Relaxed structures from a DFT study of the gas-phase reaction HCl + Si(OCH3)(OSiH3)3 → CH3OH + SiCl(OSiH3)3; second reactant: a molecular model of a methoxy group, surface modeled: silica

They can include metastable forms and fragments. Learned potentials proposed many of the starting structures.

The products' complex (1 C, 1 Cl, 13 H, 4 O and 4 Si atoms, singlet), relaxed in ωB97X-D3(BJ):
23
pbc="F F F"
Cl 0.374 0.419 2.346
H -1.815 -0.392 1.23
C -3.114 -0.843 -0.181
H -3.919 -0.169 0.16
H -3.093 -0.834 -1.28
H -3.33 -1.87 0.159
O -1.839 -0.401 0.265
Si 1.092 0.633 0.426
O 1.117 -0.81 -0.283
Si 0.282 -2.153 -0.73
H -0.694 -1.854 -1.803
H -0.382 -2.791 0.432
H 1.297 -3.096 -1.267
O 2.608 1.174 0.538
Si 4.075 0.455 0.743
H 3.963 -0.663 1.714
H 5.013 1.479 1.26
H 4.568 -0.067 -0.555
O 0.216 1.725 -0.351
Si -1.28 2.345 -0.631
H -1.981 1.588 -1.694
H -1.067 3.735 -1.108
H -2.09 2.389 0.61
